Relaxed structures from a DFT study of these cases:
- interstitial C in W5Si3 (I4/mcm)
- off-center C on Si's site in W5Si3 (I4/mcm)
- off-center C on W's site in W5Si3 (I4/mcm)

They can include metastable forms and reference structures, such as a clean host or a free molecule. Learned potentials proposed many of the starting structures, and made any amorphous part.

A periodic cell (CSi72W120), relaxed in r2SCAN:
193
Lattice="9.6167 9.6167 0 9.6167 -9.6167 0 0 9.6167 -14.8322" pbc="T T T"
Si 11.23 3.195 -14.826
W 6.962 4.086 -14.831
W 15.088 6.922 -14.782
W 10.339 7.463 -14.831
Si 12.805 8.005 -14.823
W 17.12 8.954 -14.782
Si 16.037 11.237 -14.823
Si 11.255 12.786 -14.795
Si 9.641 0.025 -13.596
Si 4.81 4.81 -13.596
W 9.615 4.811 -13.596
Si 14.4 4.784 -13.596
C 16.829 7.213 -13.596
W 4.811 9.615 -13.597
Si 9.615 9.615 -13.596
W 14.416 9.626 -13.569
W 9.626 14.416 -13.624
Si 12.812 1.613 -12.366
W 10.341 2.153 -12.354
Si 7.999 3.208 -12.355
W 12.272 4.084 -12.354
W 6.954 5.538 -12.357
W 16.538 5.471 -12.41
Si 1.62 6.42 -12.37
Si 11.217 6.426 -12.355
W 4.086 6.962 -12.362
W 8.887 7.471 -12.357
W 18.571 7.503 -12.41
Si 6.422 8.003 -12.36
W 2.148 8.883 -12.354
W 7.463 10.339 -12.362
Si 12.786 11.255 -12.398
W 10.325 11.77 -12.355
W 5.543 12.277 -12.354
Si 8.005 12.805 -12.37
W 12.272 13.717 -12.355
W 7.469 0.77 -12.313
W 5.519 2.667 -12.346
W 13.656 6.956 -12.313
W 11.758 8.907 -12.346
Si 15.97 8.072 -12.152
Si 9.622 0.004 -11.116
Si 4.804 4.815 -11.119
W 9.614 4.811 -11.122
Si 14.421 4.803 -11.116
W 4.807 9.618 -11.122
Si 9.61 9.621 -11.119
W 14.359 9.682 -11.099
W 9.594 14.448 -11.143
W 10.333 -2.147 -9.872
W 7.457 -0.716 -9.89
W 11.768 0.725 -9.884
Si 6.416 1.627 -9.873
W 8.896 2.158 -9.882
W 4.069 2.675 -9.87
W 13.7 2.657 -9.884
Si 11.231 3.194 -9.886
W 6.956 4.091 -9.883
W 16.572 4.092 -9.872
W 2.652 5.539 -9.883
W 12.267 5.529 -9.882
Si 7.999 6.426 -9.889
Si 17.609 6.433 -9.911
W 5.529 6.963 -9.886
W 15.141 6.968 -9.89
W 10.334 7.469 -9.883
Si 3.189 8.004 -9.886
Si 12.798 8.009 -9.873
W 7.462 8.896 -9.886
W 11.751 10.356 -9.87
Si 6.421 11.236 -9.886
W 8.886 11.773 -9.883
Si 11.218 12.824 -9.902
W 9.615 4.81 -8.653
W 9.608 14.434 -8.664
Si 9.614 0.005 -8.648
Si 4.804 4.815 -8.648
Si 14.42 4.811 -8.648
W 4.809 9.616 -8.648
Si 9.61 9.621 -8.648
W 14.418 9.624 -8.639
W 8.887 -2.148 -7.413
Si 6.42 -1.612 -7.415
W 11.769 -0.725 -7.413
W 7.463 0.732 -7.407
Si 3.191 1.618 -7.409
Si 12.813 1.612 -7.417
W 10.345 2.151 -7.412
W 5.532 2.663 -7.411
W 15.15 2.656 -7.413
Si 8.002 3.195 -7.415
W 2.651 4.085 -7.413
W 12.274 4.08 -7.412
W 6.959 5.535 -7.415
W 16.573 5.539 -7.413
Si 1.612 6.426 -7.425
Si 11.23 6.423 -7.415
W 4.082 6.962 -7.414
W 13.693 6.962 -7.407
W 8.89 7.466 -7.415
Si 6.423 8.002 -7.415
W 11.762 8.893 -7.411
W 7.463 10.343 -7.414
W 10.34 11.774 -7.413
Si 7.999 12.813 -7.425
W 9.613 -4.805 -6.188
W 4.81 -0.001 -6.173
Si 9.618 -0.002 -6.181
W 14.429 -0.004 -6.173
Si 4.807 4.81 -6.179
W 9.615 4.81 -6.187
Si 14.427 4.807 -6.181
Si 9.615 9.618 -6.179
Si 11.234 3.191 -4.952
W 6.962 4.076 -4.953
W 10.349 7.463 -4.953
Si 8.002 -3.194 -4.946
W 10.343 -2.153 -4.946
Si 12.813 -1.618 -4.935
W 7.466 -0.726 -4.945
W 11.774 0.723 -4.947
Si 6.423 1.614 -4.946
Si 16.043 1.612 -4.935
W 8.893 2.146 -4.949
W 4.08 2.657 -4.948
W 13.702 2.651 -4.947
Si 1.612 3.196 -4.943
W 16.579 4.082 -4.946
W 2.656 5.533 -4.947
W 12.279 5.532 -4.949
Si 8.005 6.42 -4.945
W 5.539 6.957 -4.947
W 15.152 6.959 -4.945
Si 12.811 8.002 -4.946
W 7.468 8.887 -4.947
W 11.768 10.345 -4.948
W 8.892 11.769 -4.947
W 9.616 -4.808 -3.712
W 4.81 -0.002 -3.707
Si 9.621 -0.006 -3.712
W 14.434 -0.009 -3.697
Si 4.811 4.803 -3.712
W 9.624 4.801 -3.721
Si 14.432 4.804 -3.712
Si 9.622 9.614 -3.712
W 6.963 -4.088 -2.474
Si 11.236 -3.196 -2.474
W 13.709 -2.661 -2.489
W 8.896 -2.155 -2.474
Si 6.426 -1.618 -2.471
W 11.773 -0.731 -2.477
W 7.469 0.717 -2.477
W 17.086 0.716 -2.489
Si 3.194 1.614 -2.474
Si 12.824 1.601 -2.458
W 10.356 2.134 -2.49
W 0.725 2.151 -2.476
W 5.529 2.65 -2.478
W 15.156 2.652 -2.477
Si 8.009 3.181 -2.487
Si 17.621 3.189 -2.474
W 2.657 4.084 -2.476
W 12.291 4.069 -2.49
W 6.968 5.524 -2.471
Si 11.244 6.416 -2.487
W 13.708 6.956 -2.477
W 8.901 7.457 -2.471
W 11.775 8.896 -2.478
Si 6.433 7.993 -2.449
W 9.682 4.743 -1.261
W 9.618 -4.809 -1.238
W 4.811 -0.002 -1.238
Si 9.621 -0.007 -1.241
W 14.448 -0.023 -1.217
Si 4.803 4.804 -1.244
Si 14.432 4.804 -1.241
Si 9.621 9.622 -1.244
Si 8.072 6.353 -0.209
W 8.883 -7.469 -0.006
W 12.277 -4.074 -0.006
Si 8.003 -3.195 0
W 5.538 -2.663 -0.003
Si 3.208 -1.618 -0.005
W 7.471 -0.73 -0.003
W 2.153 0.724 -0.006
W 11.77 0.708 -0.006
Si 6.426 1.6 -0.005
W 8.907 2.142 -0.014
W 4.084 2.655 -0.006
W 13.717 2.656 -0.006
W 6.956 4.039 -0.047
W 12.283 5.519 -0.014
W 10.386 7.469 -0.047

A periodic cell (CSi71W120), relaxed in r2SCAN:
192
Lattice="9.6167 9.6167 0 9.6167 -9.6167 0 0 9.6167 -14.8322" pbc="T T T"
W 8.916 2.141 -14.792
W 17.093 8.916 -14.792
W 2.141 10.317 -14.792
W 10.317 17.093 -14.792
Si 4.808 4.808 -13.602
W 9.623 4.805 -13.597
Si 14.425 4.808 -13.602
W 4.805 9.611 -13.597
Si 9.617 9.617 -13.599
W 14.428 9.623 -13.597
W 9.611 14.428 -13.597
Si 9.617 0 -13.523
Si 12.811 1.616 -12.367
W 5.532 2.66 -12.364
Si 8 3.194 -12.367
W 12.277 4.085 -12.364
W 6.96 5.534 -12.361
W 16.574 5.532 -12.364
Si 1.616 6.423 -12.367
Si 11.233 6.423 -12.36
W 4.085 6.957 -12.364
W 13.7 6.96 -12.361
W 8.892 7.464 -12.364
Si 6.423 8.001 -12.36
Si 16.039 8 -12.367
W 11.769 8.892 -12.364
W 7.464 10.341 -12.364
Si 12.811 11.233 -12.36
W 10.341 11.769 -12.364
W 5.534 12.274 -12.361
Si 8.001 12.811 -12.36
W 12.274 13.7 -12.361
W 7.46 0.729 -12.328
W 10.346 2.157 -12.328
W 18.504 7.46 -12.328
W 2.157 8.887 -12.328
Si 9.617 0 -11.096
Si 4.808 4.808 -11.125
W 9.614 4.806 -11.126
Si 14.425 4.808 -11.125
W 4.806 9.619 -11.126
Si 9.617 9.617 -11.128
W 14.427 9.614 -11.126
W 9.619 14.427 -11.126
W 10.345 -2.155 -9.876
W 7.462 -0.728 -9.876
W 11.771 0.728 -9.876
Si 6.42 1.618 -9.885
W 8.889 2.155 -9.876
W 4.081 2.658 -9.888
W 13.703 2.659 -9.886
Si 11.234 3.196 -9.885
W 6.958 4.086 -9.886
W 16.576 4.081 -9.888
W 2.659 5.531 -9.886
W 12.275 5.536 -9.888
Si 8.003 6.422 -9.888
Si 17.616 6.42 -9.885
W 5.536 6.959 -9.888
W 15.147 6.958 -9.886
W 10.345 7.465 -9.898
Si 3.196 7.999 -9.885
Si 12.812 8.003 -9.888
W 7.465 8.888 -9.898
W 11.768 10.345 -9.898
Si 6.422 11.23 -9.888
W 8.888 11.768 -9.898
Si 11.23 12.812 -9.888
W 9.621 4.81 -8.652
W 4.81 9.613 -8.652
Si 9.617 9.617 -8.653
W 14.423 9.621 -8.652
W 9.613 14.423 -8.652
Si 9.617 0 -8.639
Si 4.808 4.808 -8.649
Si 14.425 4.808 -8.649
W 8.892 -2.152 -7.409
W 11.769 -0.725 -7.409
W 7.464 0.725 -7.409
Si 3.191 1.616 -7.405
Si 12.814 1.616 -7.415
W 10.342 2.152 -7.409
W 5.534 2.656 -7.416
W 15.156 2.658 -7.413
Si 8.001 3.197 -7.415
Si 17.617 3.191 -7.405
W 2.658 4.078 -7.413
W 12.273 4.083 -7.416
W 6.959 5.539 -7.413
W 16.577 5.534 -7.416
Si 1.616 6.419 -7.415
Si 11.233 6.426 -7.405
W 4.083 6.96 -7.416
W 13.694 6.959 -7.413
W 8.897 7.464 -7.44
Si 6.426 8 -7.405
Si 16.036 8.001 -7.415
W 11.769 8.897 -7.44
W 7.464 10.336 -7.44
W 10.336 11.769 -7.44
W 9.622 -4.815 -6.178
W 4.802 -0.005 -6.178
Si 9.617 0 -6.173
W 14.432 0.005 -6.178
Si 4.808 4.808 -6.174
W 9.611 4.815 -6.178
Si 14.425 4.808 -6.174
Si 9.617 9.617 -6.158
W 10.338 7.486 -4.973
W 7.486 8.896 -4.973
W 11.747 10.338 -4.973
W 8.896 11.747 -4.973
Si 8.002 -3.197 -4.945
W 10.342 -2.153 -4.94
Si 12.814 -1.615 -4.945
W 7.464 -0.725 -4.94
W 11.77 0.725 -4.94
Si 6.419 1.615 -4.945
Si 16.05 1.607 -4.929
W 8.892 2.153 -4.94
W 4.07 2.649 -4.946
W 13.7 2.658 -4.942
Si 1.607 3.183 -4.929
Si 11.232 3.197 -4.945
W 6.959 4.083 -4.942
W 16.585 4.07 -4.946
W 2.658 5.534 -4.942
W 12.266 5.547 -4.946
Si 8.01 6.434 -4.929
W 5.547 6.968 -4.946
W 15.15 6.959 -4.942
Si 12.8 8.01 -4.929
W 9.617 -4.818 -3.707
W 4.799 0 -3.707
Si 9.617 0 -3.706
W 14.435 0 -3.707
Si 4.808 4.808 -3.705
W 9.617 4.818 -3.707
Si 14.425 4.808 -3.705
C 9.617 9.617 -3.063
W 17.187 0.654 -2.566
W 0.654 2.046 -2.566
W 8.963 7.571 -2.566
W 11.663 8.963 -2.566
W 6.961 -4.079 -2.475
Si 11.238 -3.204 -2.469
W 13.696 -2.656 -2.475
W 8.903 -2.157 -2.472
Si 6.413 -1.621 -2.469
W 11.774 -0.713 -2.472
W 7.46 0.713 -2.472
Si 3.18 1.619 -2.48
Si 12.82 1.621 -2.469
W 10.33 2.157 -2.472
W 15.18 2.643 -2.478
W 5.538 2.656 -2.475
Si 7.995 3.204 -2.469
Si 17.614 3.18 -2.48
W 2.643 4.054 -2.478
W 12.273 4.079 -2.475
W 6.973 5.563 -2.478
Si 11.236 6.437 -2.48
W 13.671 6.973 -2.478
Si 6.437 7.998 -2.48
W 9.622 -4.84 -1.239
W 4.777 -0.005 -1.239
Si 9.617 0 -1.239
W 14.457 0.005 -1.239
Si 4.808 4.808 -1.243
W 9.611 4.84 -1.239
Si 14.425 4.808 -1.243
Si 9.617 9.617 -1.09
Si 11.237 -6.437 -0.019
W 6.958 -5.536 -0.007
W 12.273 -4.082 -0.005
Si 8.005 -3.202 -0.011
W 5.535 -2.657 -0.005
W 15.153 -2.659 -0.007
W 10.341 -2.154 -0.005
Si 3.18 -1.621 -0.019
Si 12.818 -1.611 -0.011
W 7.463 -0.724 -0.005
W 11.77 0.724 -0.005
Si 6.415 1.611 -0.011
Si 16.053 1.621 -0.019
W 8.892 2.154 -0.005
W 4.081 2.659 -0.007
W 13.699 2.657 -0.005
Si 11.228 3.202 -0.011
W 6.96 4.082 -0.005
W 12.276 5.536 -0.007
Si 7.996 6.437 -0.019

A periodic cell (CSi71W120), relaxed in r2SCAN:
192
Lattice="9.6167 9.6167 0 9.6167 -9.6167 0 0 9.6167 -14.8322" pbc="T T T"
W 12.271 5.535 -14.828
W 10.343 7.463 -14.828
Si 16.039 11.231 -14.827
W 8.859 11.736 -14.786
W 6.928 13.667 -14.786
Si 6.396 11.204 -14.713
Si 9.612 -0.007 -13.605
Si 4.801 4.804 -13.605
W 9.614 4.805 -13.604
Si 14.408 4.807 -13.584
W 4.78 9.588 -13.588
Si 9.615 9.6 -13.584
W 14.422 9.614 -13.598
W 9.606 14.415 -13.616
W 7.464 0.719 -12.364
Si 12.805 1.608 -12.371
W 10.339 2.146 -12.368
W 5.528 2.655 -12.364
Si 7.998 3.19 -12.368
W 12.27 4.077 -12.363
W 6.955 5.531 -12.368
Si 1.605 6.413 -12.36
Si 11.232 6.424 -12.362
W 4.073 6.947 -12.365
W 13.703 6.962 -12.354
W 8.886 7.461 -12.363
W 18.5 7.46 -12.365
Si 6.417 7.996 -12.371
Si 16.037 8.003 -12.363
W 2.139 8.881 -12.365
W 11.771 8.894 -12.354
Si 12.812 11.228 -12.363
W 12.268 13.692 -12.365
W 16.567 5.541 -12.333
W 7.462 10.323 -12.34
W 10.349 11.758 -12.333
W 5.515 12.271 -12.34
Si 7.993 12.801 -12.338
Si 9.615 -0.004 -11.13
Si 4.804 4.806 -11.13
W 9.616 4.807 -11.136
Si 14.419 4.809 -11.116
W 4.799 9.607 -11.12
Si 9.618 9.611 -11.116
W 14.425 9.617 -11.121
W 9.613 14.422 -11.128
W 10.335 -2.154 -9.887
W 7.464 -0.725 -9.891
W 11.766 0.721 -9.894
Si 6.422 1.614 -9.889
W 8.89 2.149 -9.901
W 4.083 2.655 -9.891
W 13.695 2.655 -9.881
Si 11.231 3.193 -9.899
W 6.957 4.082 -9.901
W 16.575 4.08 -9.88
W 2.654 5.527 -9.887
W 12.275 5.534 -9.89
Si 8.001 6.423 -9.899
Si 17.617 6.422 -9.889
W 5.53 6.958 -9.894
W 15.152 6.963 -9.879
W 10.342 7.467 -9.89
Si 3.187 7.996 -9.882
Si 12.81 8.002 -9.886
W 7.463 8.887 -9.881
W 11.772 10.344 -9.879
Si 6.419 11.228 -9.886
W 8.889 11.766 -9.88
Si 11.23 12.809 -9.889
Si 9.616 -0.002 -8.657
Si 4.806 4.807 -8.657
W 9.619 4.81 -8.667
W 9.617 14.425 -8.653
Si 14.429 4.812 -8.647
W 4.808 9.616 -8.649
Si 9.621 9.62 -8.647
W 14.425 9.617 -8.646
W 8.894 -2.148 -7.411
Si 6.429 -1.607 -7.395
W 11.77 -0.721 -7.414
W 7.465 0.724 -7.423
Si 3.201 1.621 -7.395
Si 12.816 1.617 -7.412
W 10.355 2.149 -7.447
W 5.532 2.657 -7.423
W 15.153 2.661 -7.415
Si 8.006 3.198 -7.435
Si 17.622 3.197 -7.408
W 2.66 4.086 -7.411
W 12.279 4.087 -7.419
W 6.958 5.547 -7.447
W 16.58 5.54 -7.41
Si 1.617 6.426 -7.413
Si 11.24 6.431 -7.437
W 4.087 6.962 -7.414
W 13.707 6.965 -7.41
W 8.896 7.471 -7.419
Si 6.426 8.008 -7.412
W 11.774 8.898 -7.41
W 7.469 10.345 -7.415
W 10.349 11.772 -7.41
W 9.621 -4.804 -6.177
W 4.821 0.012 -6.169
Si 9.618 0.002 -6.184
W 14.425 0 -6.176
Si 4.811 4.809 -6.184
W 9.63 4.822 -6.203
Si 14.429 4.814 -6.176
Si 9.622 9.62 -6.176
Si 16.046 1.621 -4.95
W 8.92 2.174 -5.012
Si 11.244 3.201 -4.97
W 6.983 4.111 -5.012
Si 8.009 6.436 -4.97
Si 8.008 -3.177 -4.932
W 10.35 -2.141 -4.94
Si 12.814 -1.611 -4.94
W 7.48 -0.695 -4.901
W 11.764 0.734 -4.938
Si 6.458 1.65 -4.924
W 4.114 2.671 -4.901
W 13.706 2.66 -4.94
Si 1.631 3.199 -4.932
W 16.581 4.093 -4.942
W 2.667 5.541 -4.94
W 12.274 5.547 -4.948
W 5.542 6.956 -4.938
W 15.154 6.967 -4.937
W 10.356 7.465 -4.948
Si 12.831 8.022 -4.92
W 7.468 8.898 -4.94
W 11.776 10.346 -4.937
W 8.901 11.773 -4.942
W 9.622 -4.803 -3.707
W 4.853 0.045 -3.69
Si 9.62 0.038 -3.71
W 14.43 0.005 -3.703
Si 4.846 4.812 -3.71
W 9.593 4.785 -3.743
Si 14.421 4.811 -3.708
Si 9.619 9.612 -3.708
W 6.961 -4.078 -2.474
Si 11.24 -3.185 -2.474
W 13.717 -2.666 -2.48
W 8.884 -2.126 -2.47
Si 6.442 -1.579 -2.471
W 11.759 -0.708 -2.48
W 17.078 0.72 -2.473
Si 3.229 1.634 -2.471
Si 12.76 1.622 -2.473
W 0.73 2.153 -2.474
W 10.121 2.275 -2.467
W 15.145 2.653 -2.473
Si 17.619 3.194 -2.474
W 2.683 4.076 -2.47
W 12.262 4.074 -2.485
W 7.083 5.313 -2.467
W 13.696 6.966 -2.474
W 8.883 7.454 -2.485
Si 6.43 7.952 -2.473
W 11.775 8.887 -2.474
W 7.543 0.934 -2.436
W 5.743 2.734 -2.436
Si 11.198 6.39 -2.438
C 7.938 3.129 -1.823
W 9.51 4.701 -1.286
W 9.621 -4.804 -1.242
W 4.83 0.022 -1.23
Si 9.636 0.009 -1.227
W 14.426 0.001 -1.239
Si 4.818 4.827 -1.227
Si 14.418 4.806 -1.242
Si 9.615 9.61 -1.242
W 8.891 -7.468 -0.006
Si 11.235 -6.427 -0.013
W 6.957 -5.534 -0.006
Si 7.998 -3.19 -0.013
W 5.524 -2.658 -0.005
W 15.145 -2.668 -0.001
Si 3.182 -1.627 -0.031
Si 12.811 -1.614 -0.003
W 7.47 -0.717 -0.036
W 17.08 -0.73 -0.012
W 2.15 0.715 -0.005
W 11.757 0.72 -0.001
W 4.091 2.661 -0.036
W 13.695 2.654 -0.012
Si 11.214 3.178 -0.001
W 12.252 5.51 -0.014
Si 7.986 6.405 -0.001
W 10.319 7.444 -0.014

A periodic cell (CSi72W119), relaxed in r2SCAN:
192
Lattice="9.6167 9.6167 0 9.6167 -9.6167 0 0 9.6167 -14.8322" pbc="T T T"
W 12.286 5.533 -14.83
Si 3.193 7.991 -14.824
W 17.085 8.912 -14.828
Si 6.502 11.193 -14.819
W 7.107 13.6 -14.757
W 12.262 15.117 -14.83
C 8.851 12.728 -14.103
Si 9.62 0.01 -13.598
Si 4.797 4.797 -13.598
W 9.619 4.807 -13.598
Si 14.463 4.789 -13.6
W 4.802 9.609 -13.594
W 14.419 9.619 -13.601
Si 9.548 9.677 -13.646
W 9.673 14.566 -13.578
W 10.151 11.853 -12.603
W 7.468 0.734 -12.356
Si 12.811 1.621 -12.357
W 10.338 2.16 -12.365
W 5.52 2.644 -12.363
Si 7.994 3.2 -12.362
W 12.282 4.085 -12.366
W 6.958 5.531 -12.365
W 16.581 5.568 -12.356
Si 11.235 6.431 -12.377
W 4.085 6.953 -12.35
W 13.697 6.954 -12.371
W 8.9 7.474 -12.362
Si 6.415 7.979 -12.374
Si 16.033 8.017 -12.366
W 2.151 8.918 -12.358
W 11.732 8.912 -12.385
Si 12.749 11.246 -12.403
W 5.538 12.25 -12.372
W 12.243 13.696 -12.384
Si 1.644 6.463 -12.271
W 18.519 7.499 -12.346
W 7.441 10.28 -12.308
Si 7.933 12.827 -12.201
Si 9.617 0.018 -11.118
Si 4.798 4.797 -11.131
W 9.62 4.809 -11.127
Si 14.428 4.805 -11.129
W 4.796 9.605 -11.118
Si 9.625 9.649 -11.147
W 14.405 9.627 -11.132
W 9.604 14.456 -11.115
W 10.328 -2.137 -9.876
W 7.458 -0.715 -9.887
W 11.769 0.728 -9.881
Si 6.412 1.62 -9.89
W 8.888 2.156 -9.887
W 4.059 2.656 -9.902
W 13.699 2.656 -9.879
Si 11.231 3.196 -9.891
W 6.954 4.084 -9.889
W 16.564 4.093 -9.861
W 2.659 5.524 -9.886
W 12.272 5.534 -9.897
Si 8 6.418 -9.902
Si 17.61 6.432 -9.87
W 5.531 6.956 -9.888
W 15.14 6.965 -9.888
W 10.331 7.469 -9.892
Si 3.186 7.994 -9.873
Si 12.802 8.001 -9.909
W 7.463 8.882 -9.877
W 11.759 10.335 -9.892
Si 6.427 11.233 -9.879
W 8.912 11.761 -9.86
Si 11.212 12.808 -9.94
Si 4.804 4.804 -8.653
W 9.616 4.81 -8.652
Si 14.415 4.814 -8.651
W 4.806 9.615 -8.65
Si 9.614 9.61 -8.654
W 14.419 9.618 -8.657
Si 9.612 0.008 -8.648
W 9.625 14.425 -8.645
Si 11.234 -3.194 -7.407
W 8.887 -2.15 -7.414
Si 6.419 -1.61 -7.415
W 11.769 -0.727 -7.417
W 7.463 0.727 -7.418
Si 12.814 1.614 -7.411
W 10.345 2.153 -7.416
W 5.53 2.659 -7.416
W 15.151 2.657 -7.414
Si 8 3.195 -7.418
W 2.655 4.079 -7.415
W 12.272 4.083 -7.418
W 6.959 5.528 -7.415
W 16.576 5.54 -7.408
Si 11.233 6.425 -7.423
W 4.084 6.955 -7.409
W 13.699 6.962 -7.422
W 8.894 7.461 -7.414
Si 6.426 7.996 -7.424
W 11.768 8.897 -7.418
W 7.466 10.339 -7.409
Si 12.81 11.234 -7.423
W 10.344 11.768 -7.407
Si 8.002 12.808 -7.419
W 9.614 -4.808 -6.177
W 4.805 0.001 -6.183
Si 9.617 -0.006 -6.182
W 14.43 -0.012 -6.18
Si 4.81 4.804 -6.174
W 9.622 4.807 -6.179
Si 14.426 4.808 -6.182
Si 9.617 9.612 -6.181
W 11.776 0.723 -4.964
W 8.885 2.143 -4.968
W 13.706 2.65 -4.952
W 12.279 5.533 -4.956
Si 12.808 8.001 -4.952
Si 8.003 -3.195 -4.926
W 10.342 -2.157 -4.946
Si 12.809 -1.616 -4.926
W 7.462 -0.732 -4.949
Si 6.419 1.611 -4.945
Si 16.046 1.611 -4.949
W 4.089 2.655 -4.937
Si 1.621 3.195 -4.944
Si 11.233 3.186 -4.927
W 6.965 4.077 -4.925
W 16.582 4.08 -4.946
W 2.665 5.533 -4.936
Si 8.001 6.417 -4.941
W 5.535 6.953 -4.94
W 15.149 6.959 -4.943
W 10.343 7.464 -4.943
W 7.469 8.884 -4.943
W 11.768 10.342 -4.946
W 8.897 11.765 -4.942
W 9.626 -4.81 -3.705
W 4.804 -0.007 -3.71
Si 9.626 -0.01 -3.711
W 14.433 -0.005 -3.709
Si 4.822 4.797 -3.694
W 9.632 4.824 -3.706
Si 14.437 4.806 -3.714
Si 9.62 9.614 -3.709
W 6.968 -4.086 -2.467
Si 11.239 -3.197 -2.455
W 13.702 -2.672 -2.469
W 8.913 -2.142 -2.46
Si 6.423 -1.634 -2.463
W 11.76 -0.722 -2.467
W 7.466 0.691 -2.499
W 17.083 0.72 -2.475
Si 3.208 1.614 -2.474
Si 12.825 1.61 -2.459
W 0.733 2.15 -2.472
W 10.367 2.138 -2.54
W 15.159 2.656 -2.483
Si 8.042 3.159 -2.528
Si 17.625 3.191 -2.473
W 2.673 4.077 -2.467
W 12.294 4.087 -2.499
W 13.697 6.956 -2.485
W 8.898 7.468 -2.468
Si 6.428 7.986 -2.474
W 11.771 8.886 -2.477
W 5.575 2.645 -2.429
W 6.973 5.512 -2.444
Si 11.228 6.41 -2.431
W 9.623 -4.816 -1.235
W 4.809 -0.01 -1.235
W 14.435 -0.018 -1.237
Si 9.572 0.108 -1.219
Si 4.845 4.787 -1.219
W 9.598 4.76 -1.232
Si 14.426 4.805 -1.24
Si 9.617 9.626 -1.24
Si 11.174 3.125 -0.089
W 8.894 -7.459 -0.001
Si 11.249 -6.422 0.001
W 6.959 -5.538 -0.002
Si 8.009 -3.19 0.001
W 5.52 -2.682 0.001
W 15.172 -2.685 -0.001
W 10.348 -2.138 -0.009
Si 12.812 -1.621 -0.003
W 7.461 -0.725 -0.008
W 2.147 0.724 -0.006
W 11.748 0.73 -0.01
Si 16.038 1.616 -0.004
W 4.104 2.639 -0.001
W 13.71 2.651 -0.014
Si 8.004 6.441 -0.025
W 10.345 7.491 -0.027
